Relaxed surfaces of Zr4Rb5O18Bi4CsBa (P3m1)

Miller indices refer to the conventional cell with roughly a = 6.0 Å, c = 19.1 Å. A slab's termination, or an adsorbate's site, needn't be the most stable one. Unless it was free, the lattice is the bulk crystal's, which may come from another functional.

A (0001) slab (2 Ba, 8 Bi, 2 Cs, 36 O, 10 Rb and 8 Zr atoms), relaxed in r2SCAN with the first 40 atoms held:
66
Lattice="6.0432 0 0 0 10.4671 0 0 0 35.1249" pbc="T T F"
O 0 1.704 13.203
Rb 3.022 1.745 13.194
O 1.546 4.381 13.203
O 4.497 4.381 13.203
O 3.022 6.938 13.203
Rb 0 6.978 13.194
O 1.476 9.615 13.203
O 4.567 9.615 13.203
Zr 0 3.489 14.381
Zr 3.022 8.723 14.381
Ba 0 0 15.531
Ba 3.022 5.234 15.531
O 1.505 2.62 15.616
O 4.538 2.62 15.616
O 0 5.227 15.616
O 1.516 7.853 15.616
O 4.527 7.853 15.616
O 3.022 10.461 15.616
Zr 3.022 1.745 16.705
Zr 0 6.978 16.705
Rb 0 3.489 17.863
Rb 3.022 8.723 17.863
O 1.536 0.887 18.057
O 4.507 0.887 18.057
O 3.022 3.46 18.057
O 1.486 6.12 18.057
O 4.558 6.12 18.057
O 0 8.694 18.057
Bi 0 0 19.133
Bi 3.022 5.234 19.133
Bi 3.022 1.745 20.54
Bi 0 6.978 20.54
O 1.495 0.863 21.74
O 4.548 0.863 21.74
Rb 0 3.489 21.749
O 3.022 3.507 21.74
O 1.526 6.097 21.74
O 4.517 6.097 21.74
O 0 8.741 21.74
Rb 3.022 8.723 21.749
Cs 0 10.438 8.338
Bi 3.022 1.81 9.677
Bi 0 6.914 9.685
O 1.462 0.838 10.592
O 4.581 0.838 10.592
O 0 8.778 10.594
O 1.52 6.098 10.742
O 4.523 6.098 10.742
O 3.022 3.484 10.775
Rb 0 3.517 10.936
Rb 3.022 8.685 10.924
Zr 3.022 5.245 12.02
Zr 0 10.459 12.065
Zr 3.022 5.238 22.822
Zr 0 10.462 22.858
Rb 3.022 1.711 24.02
Rb 0 7.022 24.04
O 0 1.756 24.106
O 1.505 9.598 24.137
O 4.538 9.598 24.137
O 1.555 4.392 24.281
O 4.488 4.392 24.281
O 3.022 6.927 24.285
Bi 0 3.428 25.22
Bi 3.022 8.787 25.211
Cs 3.022 5.271 26.586

A (01-13) slab (3 Ba, 12 Bi, 3 Cs, 54 O, 15 Rb and 12 Zr atoms), relaxed in r2SCAN with the first 33 atoms held:
99
Lattice="6.0432 0 0 -3.0216 24.4516 0 0 0 27.7879" pbc="T T F"
O 1.534 4.749 12.202
O 4.509 4.749 12.202
Bi 0 6.097 12.228
Zr 3.022 3.185 12.391
Bi 0 0.279 12.549
O 1.526 1.765 12.455
O 4.517 1.765 12.455
O 3.022 21.726 12.829
Rb 0 21.559 12.931
O 0 18.72 13.041
Ba 3.022 18.65 13.091
Rb 0 15.739 13.254
O 3.022 15.771 13.28
Rb 3.022 12.899 13.357
O 0 12.624 13.523
Cs 0 9.662 13.793
O 0 6.454 14.239
Rb 3.022 6.327 14.311
Rb 0 3.446 14.448
O 3.022 3.428 14.44
Bi 3.022 0.321 14.79
O -1.536 23.378 14.801
O 1.536 23.378 14.801
O -1.505 20.394 15.04
O 1.505 20.394 15.04
Zr 3.022 21.791 15.012
O -1.546 17.413 15.239
O 1.546 17.413 15.239
Zr 0 18.889 15.167
Zr 3.022 16.01 15.303
Bi 0 13.045 15.51
O -1.553 14.352 15.586
O 1.553 14.352 15.586
Bi 3.022 2.376 8.077
O 1.467 1.062 8.195
O 4.576 1.062 8.195
Zr 3.022 24.015 8.558
Rb 3.022 18.137 8.705
Bi 0 20.758 8.81
O -1.615 22.58 8.782
O 1.615 22.58 8.782
O 0 18.46 8.858
Rb 0 9.926 9.089
O 3.022 15.398 9.117
Rb 3.022 12.568 9.167
Ba 0 15.339 9.227
O 0 12.638 9.279
O 3.022 8.942 9.568
Cs 3.022 6.025 9.699
O 3.022 3.013 10.1
Rb 0 2.857 10.178
Rb 0 24.344 10.381
O 0 0.017 10.499
O -1.352 20.2 10.51
O 1.352 20.2 10.51
Bi 3.022 21.584 10.652
Zr 0 18.366 10.941
O -1.529 17.095 11.039
O 1.529 17.095 11.039
Zr 3.022 15.507 11.086
Zr 0 12.648 11.236
O -1.465 14.093 11.252
O 1.465 14.093 11.252
O 1.464 10.976 11.385
O 4.579 10.976 11.385
Bi 3.022 9.639 11.465
O 1.519 8.022 16.311
O 4.524 8.022 16.311
Bi 3.022 9.442 16.293
Zr 0 6.617 16.618
Bi 3.022 3.448 16.727
O 3.022 0.43 16.877
O 1.36 4.887 16.915
O 4.683 4.887 16.915
Rb 0 0.543 16.956
Ba 0 22.013 17.064
O 3.022 22.154 17.076
Rb 3.022 19.081 17.262
O 0 19.234 17.276
Rb 0 16.276 17.457
O 3.022 16.081 17.715
Cs 3.022 13.195 17.902
O 3.022 9.92 18.24
O 1.582 2.458 18.476
O 4.462 2.458 18.476
O 0 6.848 18.506
Bi 0 3.887 18.642
Rb 3.022 6.792 18.682
Rb 0 9.49 18.669
Zr 3.022 0.642 18.827
Zr 3.022 22.233 19.04
O -1.504 23.853 19.104
O 1.504 23.853 19.104
Zr 0 19.43 19.219
O -1.472 20.934 19.238
O 1.472 20.934 19.238
O -1.449 17.995 19.581
O 1.449 17.995 19.581
Bi 3.022 16.695 19.709

A (11-20) slab (4 Ba, 16 Bi, 4 Cs, 72 O, 20 Rb and 16 Zr atoms), relaxed in r2SCAN:
132
Lattice="10.4671 0 0 0 18.7449 0 0 0 28.5515" pbc="T T F"
Rb 2.79 18.059 7.158
Rb 7.246 9.184 7.473
O 4.572 1.034 8.233
O 6.03 6.915 8.345
O 9.761 9.094 8.456
O 7.706 11.996 8.54
O 0.483 13.55 8.477
O 0.755 17.158 8.589
O 1.641 1.139 9.248
O 4.841 10.807 9.22
Cs 0.043 3.826 9.258
Rb 3.233 13.274 9.416
Bi 7.021 5.629 9.467
O 8.992 6.345 9.52
O 1.941 8.561 9.507
O 8.685 18.123 9.53
Bi 3.536 1.984 9.618
Ba 10.009 11.411 9.606
Bi 7.384 16.515 9.582
Rb 6.956 1.352 9.686
Rb 3.622 6.357 9.662
Zr 10.369 7.883 9.764
Bi 0.383 15.021 9.833
Zr 0.231 18.502 9.843
Zr 6.491 11.808 9.926
Zr 3.381 9.757 10.148
O 8.757 15.306 10.535
O 5.742 13.453 10.845
O 0.996 6.108 10.995
O 9.828 1.524 11.106
O 2.546 11.152 11.223
O 6.338 17.33 11.208
O 4.39 1.031 11.296
O 6.203 6.173 11.334
O 9.713 8.827 11.331
O 7.651 11.057 11.335
O 4.368 8.685 11.41
O 0.719 13.496 11.405
O 0.872 17.637 11.495
O 7.088 1.072 12.649
Bi 1.775 5.159 12.628
Bi 5.205 14.612 12.557
Zr 5.362 18.47 12.637
Cs 5.357 3.665 12.661
O 3.583 6.104 12.715
Rb 8.761 6.395 12.703
O 3.393 13.634 12.749
Bi 8.867 2.133 12.798
Zr 5.325 7.449 12.823
Rb 1.699 8.664 12.83
Zr 8.659 9.849 12.836
Zr 1.628 12.343 12.791
Rb 8.687 13.463 12.762
Bi 1.842 16.272 12.796
O 3.673 17.275 12.823
Rb 8.82 17.368 12.781
Rb 1.908 1.02 12.878
O 6.939 8.661 12.881
O 10.402 11.151 12.878
Ba 5.183 10.981 13.054
O 6.092 13.447 14.064
O 6.289 17.313 14.129
O 0.848 6.145 14.188
O 2.617 11.092 14.226
O 4.56 1.006 14.291
O 9.794 1.006 14.26
O 4.368 8.658 14.254
O 9.602 8.658 14.298
O 7.851 11.092 14.325
O 6.082 6.145 14.363
O 1.055 17.313 14.422
O 0.859 13.447 14.488
Ba 10.416 10.981 15.498
Rb 7.141 1.02 15.674
Zr 0.091 7.449 15.729
O 1.706 8.661 15.67
Rb 6.932 8.664 15.721
Zr 3.426 9.849 15.715
O 5.169 11.151 15.674
O 8.906 17.275 15.728
Bi 3.633 2.133 15.753
O 8.817 6.104 15.836
Rb 3.527 6.395 15.849
Zr 6.861 12.343 15.761
Rb 3.453 13.463 15.79
O 8.627 13.634 15.802
Bi 7.076 16.272 15.756
Rb 3.587 17.368 15.771
O 1.854 1.072 15.902
Cs 0.124 3.665 15.89
Bi 7.009 5.159 15.923
Zr 0.129 18.47 15.915
Bi 10.438 14.612 15.994
O 9.602 8.685 17.141
O 5.953 13.496 17.147
O 6.106 17.637 17.056
O 0.97 6.173 17.217
O 4.48 8.827 17.22
O 2.417 11.057 17.216
O 9.624 1.031 17.255
O 7.78 11.152 17.329
O 1.104 17.33 17.344
O 4.594 1.524 17.445
O 6.23 6.108 17.556
O 0.509 13.453 17.706
O 3.523 15.306 18.016
Zr 8.614 9.757 18.403
Zr 1.257 11.808 18.626
Bi 5.616 15.021 18.719
Zr 5.464 18.502 18.709
Zr 5.136 7.883 18.788
Rb 1.723 1.352 18.866
Bi 8.77 1.984 18.934
Rb 8.856 6.357 18.89
Ba 4.775 11.411 18.945
O 3.759 6.345 19.032
O 7.175 8.561 19.044
Bi 2.15 16.515 18.97
O 3.451 18.123 19.021
Bi 1.787 5.629 19.084
Rb 8.467 13.274 19.136
O 6.874 1.139 19.304
Cs 5.276 3.826 19.294
O 10.074 10.807 19.331
O 2.472 11.996 20.012
O 5.989 17.158 19.962
O 4.527 9.094 20.095
O 5.717 13.55 20.075
O 0.797 6.915 20.207
O 9.806 1.034 20.318
Rb 2.013 9.184 21.078
Rb 8.023 18.059 21.393

A (0001) slab (1 Ba, 4 Bi, 1 Cs, 18 O, 5 Rb and 4 Zr atoms), relaxed in r2SCAN with the first 13 atoms held:
33
Lattice="6.0432 0 0 -3.0216 5.2335 0 0 0 33.7178" pbc="T T F"
Bi 0 3.489 12.856
Cs 0 0 14.584
Bi 3.022 1.745 16.075
O 1.468 0.848 17.028
O 4.575 0.848 17.028
O 3.022 3.538 17.028
Rb 0 3.489 17.346
Zr 0 0 18.481
O 0 1.704 19.597
Rb 3.022 1.745 19.589
O -1.546 4.381 19.597
O 1.546 4.381 19.597
Zr 0 3.489 20.775
Bi 3.022 1.745 8.311
O 1.508 0.871 9.393
O 4.535 0.871 9.393
Rb 0 3.489 9.379
O 3.022 3.492 9.393
Zr 0 0 10.55
O 0 1.727 11.793
Rb 3.022 1.745 11.785
O -1.526 4.37 11.793
O 1.526 4.37 11.793
Ba 0 0 21.955
O 3.022 0 21.967
O -1.511 2.617 21.967
O 1.511 2.617 21.967
Zr 3.022 1.745 23.131
O 1.482 0.856 24.331
O 4.561 0.856 24.331
Rb 0 3.489 24.309
O 3.022 3.522 24.331
Bi 0 0 25.455

A (01-12) slab (3 Ba, 12 Bi, 3 Cs, 54 O, 15 Rb and 12 Zr atoms), relaxed in r2SCAN with the first 38 atoms held:
99
Lattice="6.0432 0 0 0 21.4693 0 0 0 29.9114" pbc="T T F"
O 3.022 2.667 12.421
Rb 0 2.528 12.468
Cs 3.022 5.901 12.583
Rb 0 9.163 12.759
O 3.022 8.862 12.871
O 0 11.999 13.22
Rb 3.022 11.972 13.189
O 3.022 14.94 13.537
Ba 0 14.862 13.573
O 0 17.933 13.89
Rb 3.022 17.749 13.959
Bi 0 20.937 14.177
O 1.526 0.945 14.362
O 4.517 0.945 14.362
Zr 3.022 2.352 14.565
O 1.534 3.923 14.671
O 4.509 3.923 14.671
Bi 0 5.243 14.948
Bi 3.022 8.904 14.902
O 1.468 10.173 15.22
O 4.575 10.173 15.22
Zr 0 11.855 15.252
O 1.476 13.245 15.452
O 4.567 13.245 15.452
Zr 3.022 14.708 15.657
O 1.516 16.211 15.813
O 4.527 16.211 15.813
Zr 0 17.588 16.047
O 1.486 19.187 16.136
O 4.558 19.187 16.136
Bi 3.022 20.559 16.386
Rb 0 2.224 16.634
O 3.022 2.207 16.623
Rb 3.022 5.08 17.038
O 0 5.218 16.99
Cs 0 8.453 17.152
Rb 3.022 11.714 17.329
O 0 11.413 17.441
Rb 3.022 7.128 7.779
O 0 6.79 8.057
Rb 0 9.651 8.472
O 3.022 9.699 8.705
Ba 3.022 12.282 9.15
O 0 12.455 9.057
Rb 0 15.18 9.155
O 3.022 15.526 9.372
Bi 3.022 17.753 9.763
Bi 0 6.428 10.014
O 1.481 1.12 10.146
O 4.563 1.12 10.146
O 1.386 19.59 10.103
O 4.657 19.59 10.103
Zr 0 21.074 10.147
Bi 3.022 2.459 10.297
O 1.557 7.687 10.56
O 4.487 7.687 10.56
Zr 3.022 9.271 10.608
O 1.564 10.764 10.918
O 4.479 10.764 10.918
Zr 0 12.127 10.992
O 1.486 13.758 11.282
O 4.558 13.758 11.282
O 1.671 16.915 11.318
O 4.372 16.915 11.318
Zr 3.022 14.993 11.38
Bi 0 18.26 11.681
Rb 3.022 20.973 11.963
O 0 21.09 12.146
Rb 0 14.499 17.71
O 3.022 14.612 17.832
Ba 3.022 17.411 18.044
O 0 17.507 18.175
O 3.022 20.189 18.47
Rb 0 20.331 18.535
Bi 3.022 1.801 18.775
O 1.374 3.126 19.27
O 4.669 3.126 19.27
Zr 0 4.868 19.323
O 1.522 6.324 19.402
O 4.521 6.324 19.402
Bi 3.022 7.742 19.477
Bi 0 11.57 19.508
Zr 3.022 14.477 19.746
O 1.616 12.794 19.925
O 4.427 12.794 19.925
O 1.533 15.834 20.082
O 4.51 15.834 20.082
Zr 0 17.252 20.104
Zr 3.022 20.078 20.408
O 1.565 0.38 20.455
O 4.478 0.38 20.455
O 1.52 18.754 20.465
O 4.523 18.754 20.465
Bi 0 1.747 20.841
O 0 4.712 21.227
Rb 3.022 4.611 21.347
O 3.022 8.14 21.457
Rb 0 7.318 21.785
Cs 3.022 11.095 21.892

A (01-11) slab (3 Ba, 12 Bi, 3 Cs, 54 O, 15 Rb and 12 Zr atoms), relaxed in r2SCAN with the first 43 atoms held:
99
Lattice="6.0432 0 0 -3.0216 19.4618 0 0 0 31.5023" pbc="T T F"
Zr 3.022 8.856 12.71
O 3.022 1.996 12.842
Rb 0 14.889 12.837
O 3.022 15.084 12.813
Rb 0 1.851 12.855
O -1.546 10.16 13.231
O 1.546 10.16 13.231
Cs 3.022 5.103 13.758
Zr 0 11.534 13.774
Bi 3.022 17.936 13.797
O -1.505 12.958 14.278
O 1.505 12.958 14.278
O -1.495 19.329 14.324
O 1.495 19.329 14.324
O 3.022 7.912 14.734
Rb 0 8.232 14.696
Zr 3.022 14.242 14.829
Zr 3.022 1.187 14.851
O 1.534 2.689 15.324
O 4.509 2.689 15.324
O -1.536 15.776 15.291
O 1.536 15.776 15.291
O 0 10.88 15.809
Rb 3.022 10.861 15.773
Bi 0 3.907 15.903
Bi 0 17.05 15.856
Bi 3.022 7.477 16.718
Rb 0 0.576 16.833
O 3.022 0.564 16.818
Ba 0 13.58 16.825
O 3.022 13.665 16.808
O 1.468 8.636 17.325
O 4.575 8.636 17.325
Zr 0 10.263 17.751
Rb 3.022 3.258 17.896
O 0 3.404 17.882
Rb 3.022 16.296 17.878
O 0 16.491 17.854
O -1.476 11.567 18.272
O 1.476 11.567 18.272
Cs 0 6.51 18.799
Zr 3.022 12.942 18.814
Bi 0 19.344 18.838
O 3.376 9.385 7.849
Cs -0.069 3.546 8.378
Bi -0.181 16.678 8.576
Zr 2.988 10.753 9.01
O 1.131 11.592 8.986
O -1.712 17.973 9.077
Rb 3.119 7.143 9.386
O -1.723 12.255 9.366
O 1.363 17.679 9.56
O -0.04 5.856 9.753
Zr 0.066 12.968 9.888
O -0.85 15.143 9.916
Zr 2.901 19.157 9.925
O 4.467 1.172 10.07
O 1.289 1.251 10.175
O 1.801 14.151 10.215
Rb -0.031 9.435 10.646
Bi 2.93 2.383 10.798
O 2.998 9.782 10.772
Bi 3.034 15.669 10.783
O -0.016 12.331 11.729
O 3.035 18.59 11.735
Bi 0.005 6.056 11.762
Rb -0.054 18.567 11.899
O 1.567 7.388 11.995
O 4.483 7.383 12.024
Ba 3.025 12.226 12.091
O -1.537 14.319 19.249
O 1.497 1.211 19.323
O 4.537 1.231 19.336
O 1.51 14.304 19.252
Rb 3.032 9.526 19.675
O 0.022 9.365 19.822
Zr 0.019 15.698 19.95
Zr 0.001 2.566 20.057
O 1.488 4.103 20.312
O 4.577 4.116 20.328
O -1.467 17.217 20.276
O 1.538 17.102 20.385
O 3 12.176 20.783
Rb -0.028 12.336 20.8
Bi 3.023 5.231 21.128
Bi 3.05 18.307 21.23
O -0.113 14.977 21.73
Bi 0.019 8.878 21.843
O 0.01 1.959 21.852
Ba 3.145 14.851 21.867
Rb 3.023 1.833 21.98
O 4.354 9.863 22.319
O 1.204 10.373 22.547
Zr 2.978 11.329 22.56
O 3.018 4.453 22.962
O 3.127 17.227 22.961
Rb 0 4.21 23.281
Rb 0.079 16.954 23.471
O 3.185 12.868 23.569

A (11-21) slab (4 Ba, 16 Bi, 4 Cs, 72 O, 20 Rb and 16 Zr atoms), relaxed in r2SCAN with the first 64 atoms held:
132
Lattice="10.4671 0 0 5.2335 18.9869 0 0 0 30.5342" pbc="T T F"
O 6.12 12.804 12.421
Bi 6.978 4.298 12.555
O 8.772 5.239 12.707
Rb 3.489 5.552 12.757
Zr 10.467 6.673 12.938
O 6.097 16.446 12.967
O 11.33 16.441 12.998
Rb 6.978 7.767 13.114
O 12.171 7.775 13.115
Zr 3.489 8.938 13.303
O 14.842 18.866 13.35
O 9.608 18.858 13.395
Ba 10.467 10.073 13.486
O 5.227 10.158 13.5
Zr 6.978 11.233 13.673
Rb 3.489 12.376 13.857
O 8.694 12.568 13.888
Bi 10.467 13.63 14.059
O 6.081 4.992 14.24
O 11.315 5.005 14.156
Bi 6.978 15.019 14.283
O 8.741 16.203 14.474
Rb 13.956 16.212 14.475
O 4.381 7.529 14.641
O 9.615 7.54 14.572
Zr 10.467 17.319 14.654
Rb 6.978 18.48 14.841
O 12.185 18.622 14.864
Bi 8.723 0.639 15.026
O 7.853 9.917 14.997
O 13.087 9.918 14.986
Cs 5.234 2.345 15.301
O 6.12 12.331 15.355
O 11.354 12.323 15.404
Bi 1.745 3.817 15.538
O 3.538 4.758 15.69
Rb 8.723 5.071 15.74
Zr 5.234 6.192 15.921
O 6.097 15.961 15.981
O 11.33 15.966 15.95
O 6.938 7.294 16.099
Rb 12.212 7.286 16.097
Zr 8.723 8.457 16.286
O 9.608 18.385 16.333
O 14.842 18.378 16.378
Ba 5.234 9.592 16.469
O 10.461 9.677 16.483
Zr 12.212 10.752 16.656
Rb 8.723 11.895 16.84
O 3.46 12.087 16.871
Bi 5.234 13.149 17.042
O 6.081 4.524 17.139
O 11.315 4.511 17.223
Bi 12.212 14.538 17.266
Rb 8.723 15.731 17.459
O 13.974 15.723 17.457
O 9.615 7.048 17.625
O 4.381 7.059 17.556
Zr 5.234 16.838 17.637
Rb 12.212 17.999 17.824
O 6.952 18.141 17.847
Bi 3.489 0.158 18.009
O 2.62 9.436 17.98
O 7.853 9.437 17.969
Rb 12.461 9.164 7.961
O 11.195 6.848 8.492
O 4.498 8.716 8.876
Cs 5.093 3.404 9.067
Bi 1.689 5.337 9.347
Rb 8.277 17.843 9.415
O 13.06 11.832 9.454
O 3.722 5.893 9.577
O 5.862 12.994 9.555
Rb 8.782 5.93 9.71
O 7.167 8.182 9.829
Zr 5.125 7.349 10.007
O 10.186 10.504 9.964
O 5.986 16.844 10.088
Ba 4.863 10.813 10.351
O 4.469 1.021 10.499
Zr 8.652 9.286 10.541
Rb 8.516 12.954 10.724
Zr 11.834 11.429 10.783
O 6.211 5.459 11.02
Bi 5.404 14.306 11.024
O 11.318 5.552 11.253
Bi 12.388 15.739 11.275
O 13.805 17.248 11.281
O 1.617 0.221 11.599
O 9.561 8.045 11.695
O 4.498 8.089 11.693
Zr 5.369 17.705 11.653
O 7.87 10.416 11.915
Rb 6.822 0.19 11.961
O 12.948 10.341 12
O 13.737 14.362 11.968
Cs 10.503 2.89 12.135
Bi 3.373 1.213 12.18
O 11.046 12.712 12.157
O 5.787 11.488 18.138
O 11.364 11.997 18.293
Cs 10.311 1.672 18.477
O 11.11 15.602 18.652
Bi 6.913 3.627 18.83
O 8.932 4.266 18.786
Rb 3.557 4.514 18.774
Zr 10.34 5.754 18.87
O 6.228 15.365 18.855
Zr 3.5 8.016 18.995
O 1.972 6.776 19.29
O 14.82 17.875 19.293
O 9.551 17.873 19.409
Zr 6.847 10.27 19.523
Ba 10.252 8.985 19.789
O 5.076 9.109 19.775
Rb 3.382 11.628 19.858
O 7.434 12.378 19.992
O 5.962 4.742 20.163
Bi 10.413 12.427 20.216
Zr 10.552 15.98 20.447
O 9.828 6.564 20.487
Bi 6.8 14.248 20.563
O 8.617 15.307 20.711
O 8.052 9.613 20.831
Rb 6.983 17.638 20.865
O 11.35 14.217 21.032
O 11.507 10.976 21.067
Bi 13.889 18.12 21.186
Rb 7.225 6.898 21.25
O 12.054 17.026 21.271
O 15.04 16.818 22.141
Rb 13.297 14.874 22.79
